Relaxed surfaces of TaAu2 (P6/mmm)

Miller indices refer to the conventional cell with roughly a = 4.6 Å, c = 2.7 Å. A slab's termination, or an adsorbate's site, needn't be the most stable one. Unless it was free, the lattice is the bulk crystal's, which may come from another functional.

A (0001) slab (24 Au and 12 Ta atoms), relaxed in r2SCAN+rVV10:
36
Lattice="4.6258 0 0 0 8.0121 0 0 0 31.3238" pbc="T T F"
Ta 0 0 7.825
Au 2.313 1.344 8.618
Au 2.313 6.669 8.618
Au 0 2.671 8.756
Au 0 5.341 8.756
Ta 2.313 4.006 9.884
Ta 0 0 10.349
Au 2.313 1.339 11.473
Au 2.313 6.673 11.473
Au 0 2.671 11.559
Au 0 5.341 11.559
Ta 2.313 4.006 12.716
Ta 0 0 13.084
Au 2.313 1.338 14.261
Au 0 2.673 14.305
Au 0 5.339 14.305
Au 2.313 6.674 14.261
Ta 2.313 4.006 15.548
Ta 0 0 15.776
Au 2.313 1.333 17.019
Au 2.313 6.679 17.019
Au 0 2.668 17.063
Au 0 5.344 17.063
Ta 2.313 4.006 18.239
Ta 0 0 18.608
Au 2.313 1.335 19.765
Au 2.313 6.677 19.765
Au 0 2.667 19.851
Au 0 5.345 19.851
Ta 2.313 4.006 20.975
Ta 0 0 21.44
Au 2.313 1.335 22.568
Au 2.313 6.677 22.568
Au 0 2.662 22.706
Au 0 5.35 22.706
Ta 2.313 4.006 23.499

A (0001) slab (12 Au and 6 Ta atoms), relaxed in r2SCAN+rVV10 with the first 6 atoms held:
18
Lattice="4.6258 0 0 -2.3129 4.006 0 0 0 29.9551" pbc="T T F"
Ta 0 0 12.925
Au 2.313 1.335 14.293
Au 0 2.671 14.293
Ta 0 0 15.662
Au 2.313 1.335 17.031
Au 0 2.671 17.031
Ta 0 0 7.703
Au 2.313 1.335 8.442
Au 0 2.671 8.442
Ta 0 0 10.241
Au 2.313 1.335 11.424
Au 0 2.671 11.424
Ta 0 0 18.506
Au 2.313 1.335 19.778
Au 0 2.671 19.778
Ta 0 0 21.194
Au 2.313 1.335 22.558
Au 0 2.671 22.558

A (10-12) slab (40 Au and 20 Ta atoms), relaxed in r2SCAN+rVV10 with the first 22 atoms held:
60
Lattice="8.4668 0 0 0 9.2515 0 0 0 27.8515" pbc="T T F"
Au 0.064 2.313 11.767
Au 0.064 6.939 11.767
Au 7.267 0 12.199
Au 7.267 4.626 12.199
Ta 1.77 0 12.631
Ta 1.77 4.626 12.631
Au 4.74 0 13.062
Au 4.74 4.626 13.062
Au 3.476 2.313 13.494
Au 3.476 6.939 13.494
Ta 6.446 2.313 13.926
Ta 6.446 6.939 13.926
Au 0.949 2.313 14.357
Au 0.949 6.939 14.357
Au 8.152 0 14.789
Au 8.152 4.626 14.789
Ta 2.655 0 15.221
Ta 2.655 4.626 15.221
Au 5.625 0 15.653
Au 5.625 4.626 15.653
Au 4.361 2.313 16.084
Au 4.361 6.939 16.084
Ta 0.146 0 7.686
Au 3.109 0 7.819
Au 2.886 4.626 7.918
Au 1.614 2.261 8.281
Au 1.614 6.991 8.281
Au 5.94 0 8.378
Ta 4.585 2.35 8.906
Ta 4.585 6.901 8.906
Au 7.451 2.183 9.088
Au 7.451 7.068 9.088
Au 6.301 4.626 9.469
Ta 0.827 4.626 10.024
Ta 0.855 0 10.094
Au 4.015 0 10.452
Au 3.803 4.626 10.521
Au 2.586 2.26 10.905
Au 2.586 6.992 10.905
Ta 5.57 2.323 11.362
Ta 5.57 6.928 11.362
Ta 7.321 2.323 16.49
Ta 7.321 6.928 16.49
Au 1.839 2.26 16.946
Au 1.839 6.992 16.946
Au 0.622 4.626 17.33
Au 0.41 0 17.4
Ta 3.57 0 17.758
Ta 3.598 4.626 17.828
Au 6.591 4.626 18.383
Au 5.44 2.183 18.764
Au 5.44 7.068 18.764
Ta 8.306 2.35 18.945
Ta 8.306 6.901 18.945
Au 6.951 0 19.474
Au 2.811 2.261 19.571
Au 2.811 6.991 19.571
Au 1.539 4.626 19.934
Au 1.316 0 20.032
Ta 4.279 0 20.165

A (10-11) slab (14 Au and 7 Ta atoms), relaxed in r2SCAN+rVV10:
21
Lattice="4.6258 0 0 2.3129 4.8519 0 0 0 29.2138" pbc="T T F"
Au 4.626 4.474 7.473
Au 2.313 3.137 7.907
Ta 4.626 1.516 7.978
Au 2.313 1.171 9.749
Ta 4.626 3.04 10.099
Au 2.313 4.841 10.357
Au 2.313 2.751 11.991
Ta 4.626 4.63 12.352
Au 4.626 1.617 12.685
Au 2.313 4.312 14.248
Ta 2.313 1.325 14.607
Au 4.626 3.19 14.966
Au 4.626 1.034 16.529
Ta 2.313 2.872 16.862
Au 4.626 4.751 17.223
Au 4.626 2.662 18.857
Ta 2.313 4.463 19.114
Au 2.313 1.479 19.465
Ta 4.626 1.135 21.236
Au 4.626 4.365 21.306
Au 2.313 3.028 21.741

A (10-10) slab (16 Au and 8 Ta atoms), relaxed in r2SCAN+rVV10 with the first 10 atoms held:
24
Lattice="2.7373 0 0 0 9.2515 0 0 0 30.9241" pbc="T T F"
Au 1.369 2.313 12.791
Au 1.369 6.939 12.791
Ta 0 0 14.127
Ta 0 4.626 14.127
Au 1.369 2.313 15.462
Au 1.369 6.939 15.462
Au 1.369 0 16.797
Au 1.369 4.626 16.797
Ta 0 2.313 18.133
Ta 0 6.939 18.133
Au 1.369 2.313 7.773
Au 1.369 4.976 8.663
Au 1.369 8.901 8.663
Ta 0 2.313 10.161
Ta 0 6.939 10.157
Au 1.369 0.013 11.416
Au 1.369 4.612 11.416
Au 1.369 0.222 19.525
Au 1.369 4.403 19.525
Au 1.369 6.939 20.624
Au 1.369 2.313 21.566
Ta 0 4.81 22.027
Ta 0 9.067 22.027
Au 1.369 6.939 23.423

A (11-22) slab (20 Au and 10 Ta atoms), relaxed in r2SCAN+rVV10:
30
Lattice="5.375 0 0 0 8.0121 0 0 0 25.5009" pbc="T T F"
Au 2.682 1.374 7.558
Au 2.682 6.638 7.558
Ta 0.086 0 7.731
Au 0.367 2.676 8.285
Au 0.367 5.336 8.285
Ta 3.211 4.006 8.625
Ta 1.409 0 9.925
Au 4.085 1.333 9.947
Au 4.085 6.679 9.947
Au 1.928 2.676 10.803
Au 1.928 5.336 10.803
Ta 4.671 4.006 10.896
Ta 2.844 0 12.257
Au 0.174 1.333 12.296
Au 0.174 6.679 12.296
Au 3.412 2.673 13.205
Ta 0.742 4.006 13.244
Au 3.412 5.339 13.205
Ta 4.29 0 14.605
Au 1.657 1.33 14.698
Au 1.657 6.682 14.698
Au 4.875 2.673 15.554
Ta 2.176 4.006 15.576
Au 4.875 5.339 15.554
Ta 0.375 0 16.876
Au 3.219 1.33 17.216
Au 3.219 6.682 17.216
Ta 3.499 4.006 17.769
Au 0.904 2.632 17.943
Au 0.904 5.38 17.943

A (11-20) slab (14 Au and 7 Ta atoms), relaxed in r2SCAN+rVV10:
21
Lattice="2.7373 0 0 0 8.0121 0 0 0 28.7773" pbc="T T F"
Au 1.369 2.581 7.336
Au 1.369 5.431 7.336
Ta 0 0 7.658
Ta 0 4.006 9.625
Au 1.369 1.354 9.793
Au 1.369 6.659 9.793
Ta 0 0 12.088
Au 1.369 2.681 12.086
Au 1.369 5.331 12.086
Au 1.369 1.333 14.389
Ta 0 4.006 14.389
Au 1.369 6.679 14.389
Ta 0 0 16.689
Au 1.369 2.681 16.691
Au 1.369 5.331 16.691
Au 1.369 1.354 18.984
Au 1.369 6.659 18.984
Ta 0 4.006 19.152
Ta 0 0 21.119
Au 1.369 2.581 21.442
Au 1.369 5.431 21.442

A (11-21) slab (18 Au and 9 Ta atoms), relaxed in r2SCAN+rVV10:
27
Lattice="5.375 0 0 -0.5965 5.3418 0 0 0 30.8001" pbc="T T F"
Au 0.439 4.775 7.803
Ta 3.332 3.728 8.536
Au 3.071 0.982 8.798
Au 0.63 2.321 9.001
Ta 4.711 5.269 10.209
Au 1.979 4.32 10.842
Au 4.017 2.495 10.936
Ta 1.388 1.555 11.913
Au 4.043 0.521 12.741
Au 0.087 4.082 12.727
Ta 2.784 3.111 13.63
Au 2.071 0.323 14.511
Au 0.097 2.111 14.521
Ta 4.182 4.675 15.4
Au 3.489 1.897 16.28
Au 1.514 3.686 16.289
Ta 0.802 0.897 17.17
Au 4.918 3.487 18.059
Au 2.902 5.268 18.073
Ta 2.197 2.453 18.887
Au 4.944 1.513 19.864
Au 1.01 5.03 19.958
Ta 3.653 4.081 20.591
Au 2.955 1.688 21.799
Au 0.515 3.026 22.002
Ta 0.253 0.281 22.264
Au 2.55 4.575 22.997

A (21-30) slab (20 Au and 10 Ta atoms), relaxed in r2SCAN+rVV10 with the first 12 atoms held:
30
Lattice="2.7373 0 0 0 12.2386 0 0 0 29.5367" pbc="T T F"
Ta 0 0.874 11.992
Au 1.369 10.49 12.497
Au 1.369 7.868 13.002
Ta 0 5.245 13.507
Au 1.369 2.623 14.011
Au 1.369 0 14.516
Ta 0 9.616 15.021
Au 1.369 6.994 15.525
Au 1.369 4.371 16.03
Ta 0 1.748 16.535
Au 1.369 11.364 17.04
Au 1.369 8.742 17.544
Au 1.369 2.394 7.725
Ta 0 12.174 7.762
Au 1.369 9.667 8.018
Au 1.369 6.906 8.455
Ta 0 4.461 9.084
Au 1.369 11.607 10.052
Ta 0 8.717 10.448
Au 1.369 6.029 11.067
Au 1.369 3.255 11.277
Ta 0 6.135 18.17
Au 1.369 3.435 18.505
Au 1.369 0.752 19.244
Ta 0 10.444 19.415
Au 1.369 7.898 20.174
Au 1.369 5.176 20.667
Ta 0 2.68 20.871
Au 1.369 10.423 21.792
Au 1.369 0.943 22.473

A (20-21) slab (20 Au and 10 Ta atoms), relaxed in r2SCAN+rVV10 with the first 15 atoms held:
30
Lattice="4.6258 0 0 2.3129 6.7838 0 0 0 30.7952" pbc="T T F"
Au 4.626 1.736 12.03
Ta 4.626 6.627 12.299
Au 2.313 4.734 12.569
Au 4.626 3.945 13.646
Ta 2.313 2.052 13.916
Au 4.626 0.159 14.185
Au 4.626 6.155 15.263
Ta 2.313 4.261 15.532
Au 4.626 2.368 15.802
Au 2.313 1.58 16.879
Ta 2.313 6.47 17.149
Au 4.626 4.577 17.418
Au 2.313 3.789 18.496
Ta 4.626 1.896 18.765
Au 2.313 0.003 19.035
Au 4.626 4.58 7.781
Ta 2.313 5.892 7.923
Au 2.313 3.175 8.184
Au 2.313 0.353 9.082
Ta 4.626 2.094 9.141
Au 2.313 6.254 10.435
Ta 4.626 4.41 10.7
Au 2.313 2.527 10.897
Au 2.313 5.965 20.146
Ta 4.626 4.117 20.32
Au 2.313 2.606 20.915
Au 4.626 1.565 21.828
Ta 4.626 6.683 21.752
Au 4.626 4.212 23.005
Au 2.313 5.817 22.978

A (21-31) slab (20 Au and 10 Ta atoms), relaxed in r2SCAN+rVV10:
30
Lattice="5.375 0 0 0.7975 7.1227 0 0 0 27.2662" pbc="T T F"
Au 3.507 6.357 7.769
Ta 1.359 1.94 7.909
Au 5.408 4.36 7.88
Au 4.043 1.66 8.125
Ta 2.671 3.925 9.024
Au 1.127 6.704 9.087
Au 5.473 2.942 10.208
Au 2.236 1.257 10.401
Ta 4.173 5.769 10.368
Au 1.437 5.119 11.335
Ta 4.758 0.628 11.691
Au 3.408 3.361 11.843
Au 2.878 7.046 12.728
Ta 0.793 2.604 12.992
Au 4.875 5.29 13.199
Au 3.489 1.891 14.067
Ta 2.196 4.577 14.274
Au 0.111 0.135 14.538
Au 4.956 3.82 15.423
Ta 3.606 6.553 15.576
Au 1.552 2.062 15.931
Ta 4.191 1.412 16.898
Au 0.753 5.924 16.865
Au 2.891 4.239 17.058
Au 1.862 0.477 18.179
Ta 5.693 3.256 18.243
Au 4.321 5.52 19.141
Au 2.956 2.821 19.386
Ta 1.63 5.241 19.357
Au 4.857 0.824 19.497

A (30-31) slab (40 Au and 20 Ta atoms), relaxed in r2SCAN+rVV10 with the first 20 atoms held:
60
Lattice="9.2515 0 0 2.3129 9.1369 0 0 0 26.9015" pbc="T T F"
Ta 2.313 5.624 11.651
Ta 6.939 5.624 11.651
Au 2.313 0.763 12.251
Au 6.939 0.763 12.251
Au 4.626 3.809 12.251
Au 9.252 3.809 12.251
Ta 2.313 8.084 12.851
Ta 6.939 8.084 12.851
Au 2.313 3.223 13.451
Au 6.939 3.223 13.451
Au 4.626 6.269 13.451
Au 9.252 6.269 13.451
Ta 4.626 1.407 14.051
Ta 9.252 1.407 14.051
Au 2.313 5.683 14.651
Au 6.939 5.683 14.651
Au 4.626 8.729 14.651
Au 9.252 8.729 14.651
Ta 4.626 3.868 15.251
Ta 9.252 3.868 15.251
Au 2.319 8.793 7.519
Au 6.991 3.028 7.827
Au 6.929 8.724 8.111
Au 9.623 2.356 8.398
Ta 4.524 7.39 8.371
Ta 9.326 7.409 8.377
Au 2.288 5.579 8.546
Au 4.385 2.337 8.567
Au 6.924 5.99 8.673
Ta 7.063 0.678 9.308
Ta 2.266 0.636 9.383
Au 9.194 4.833 9.727
Au 4.633 4.856 9.737
Au 2.303 7.985 10.101
Ta 2.301 3.215 10.351
Ta 6.884 3.218 10.481
Au 4.636 1.182 10.99
Au 9.248 1.426 11.021
Au 4.834 7.391 11.022
Au 9.029 7.411 11.019
Au 2.105 2.101 15.88
Au 7.161 2.08 15.883
Au 6.942 8.066 15.881
Au 2.303 8.31 15.911
Ta 9.306 6.274 16.421
Ta 4.638 6.276 16.55
Au 4.635 1.507 16.801
Au 2.306 4.635 17.164
Au 6.996 4.658 17.174
Ta 4.672 8.855 17.518
Ta 9.127 8.814 17.593
Au 9.266 3.502 18.229
Au 2.554 7.154 18.335
Au 4.651 3.913 18.356
Ta 2.415 2.101 18.531
Ta 6.865 2.083 18.524
Au 6.567 7.136 18.504
Au 9.261 0.768 18.791
Au 9.2 6.464 19.074
Au 4.62 0.698 19.383

A (20-21) slab (60 Au and 30 Ta atoms), relaxed in r2SCAN+rVV10:
90
Lattice="7.1672 0 0 2.689 13.1349 0 0 0 32.1423" pbc="T T F"
Au 3.752 10.91 7.956
Au 3.108 8.245 8.328
Au 6.312 11.859 8.422
Au 9.075 12.918 8.52
Ta 8.32 10.12 8.995
Ta 4.203 1.337 9.066
Au 4.626 4.005 9.061
Au 7.286 7.43 9.053
Ta 2.555 5.763 9.164
Au 1.97 3.02 9.309
Au 5.566 9.436 9.786
Au 1.658 0.32 9.929
Au 7.165 4.848 9.977
Ta 6.361 2.044 10.392
Ta 4.785 6.611 10.373
Ta 3.193 10.894 10.532
Au 2.216 8.013 10.89
Au 7.735 12.498 10.876
Au 3.613 1.55 11.666
Au 2.27 5.425 11.748
Au 7.741 9.96 11.704
Ta 1.136 2.849 12.048
Ta 6.838 7.172 12.016
Au 5.515 4.338 12.073
Ta 5.337 11.611 12.095
Au 4.412 8.85 12.236
Au 0.176 0.034 12.266
Au 5.809 1.975 13.33
Au 4.31 6.383 13.349
Au 2.784 10.699 13.372
Ta 3.251 3.56 13.675
Ta 1.74 7.916 13.672
Ta 7.448 12.305 13.696
Au 7.801 5.107 13.836
Au 2.267 0.772 13.885
Au 6.407 9.509 13.957
Au 0.748 2.698 14.994
Au 6.414 7.054 14.996
Au 4.909 11.467 14.991
Ta 5.37 4.277 15.249
Ta 3.87 8.639 15.248
Ta 9.577 13.048 15.249
Au 4.343 1.49 15.515
Au 2.807 5.845 15.502
Au 8.507 10.221 15.546
Au 2.872 3.422 16.64
Au 8.504 7.777 16.627
Au 7.029 12.182 16.597
Ta 1.81 0.629 16.894
Ta 7.477 4.99 16.893
Ta 5.959 9.354 16.894
Au 6.433 2.213 17.146
Au 4.931 6.569 17.149
Au 3.46 10.936 17.151
Au 9.128 12.893 18.185
Au 5.045 4.16 18.306
Au 3.412 8.495 18.257
Ta 8.088 10.097 18.447
Ta 3.939 1.352 18.47
Ta 2.429 5.708 18.467
Au 1.369 2.884 18.793
Au 7.037 7.292 18.812
Au 5.585 11.703 18.771
Au 1.268 0.418 19.906
Au 5.504 9.234 19.877
Ta 3.031 10.791 20.047
Ta 6.009 2.095 20.127
Au 7.332 4.929 20.069
Ta 4.543 6.418 20.095
Au 3.409 3.842 20.395
Au 7.794 12.442 20.438
Au 2.066 7.717 20.476
Au 3.463 1.254 21.252
Au 7.8 9.904 21.266
Ta 5.175 11.508 21.61
Ta 0.894 2.657 21.769
Ta 6.486 7.223 21.75
Au 5.681 4.419 22.166
Au 4.021 8.947 22.213
Au 2.802 12.966 22.356
Au 3.709 6.247 22.833
Ta 3.125 3.504 22.979
Au 5.561 1.837 23.09
Au 8.221 5.262 23.081
Ta 8.644 7.93 23.077
Ta 7.215 12.282 23.147
Au 6.461 9.484 23.622
Au 9.224 10.543 23.721
Au 2.571 1.022 23.814
Au 4.617 11.492 24.186

A (10-10) slab (24 Au and 12 Ta atoms), relaxed in r2SCAN+rVV10 with the first 18 atoms held:
36
Lattice="2.7373 0 0 0 13.8773 0 0 0 32.2595" pbc="T T F"
Au 1.369 2.313 12.791
Au 1.369 6.939 12.791
Au 1.369 11.564 12.791
Ta 0 0 14.127
Ta 0 4.626 14.127
Ta 0 9.252 14.127
Au 1.369 2.313 15.462
Au 1.369 6.939 15.462
Au 1.369 11.564 15.462
Au 1.369 0 16.797
Au 1.369 4.626 16.797
Au 1.369 9.252 16.797
Ta 0 2.313 18.133
Ta 0 6.939 18.133
Ta 0 11.564 18.133
Au 1.369 0 19.468
Au 1.369 4.626 19.468
Au 1.369 9.252 19.468
Au 1.369 1.861 7.932
Au 1.369 12.9 8.305
Au 1.369 4.803 8.706
Ta 0 2.395 10.237
Ta 0 6.801 10.243
Ta 0 11.611 10.294
Au 1.369 9.216 11.078
Au 1.369 0.041 11.286
Au 1.369 4.613 11.478
Au 1.369 2.325 20.782
Au 1.369 6.898 20.974
Au 1.369 11.6 21.181
Ta 0 0.138 22.016
Ta 0 4.543 22.023
Ta 0 9.205 21.966
Au 1.369 2.136 23.553
Au 1.369 7.916 23.955
Au 1.369 5.077 24.328
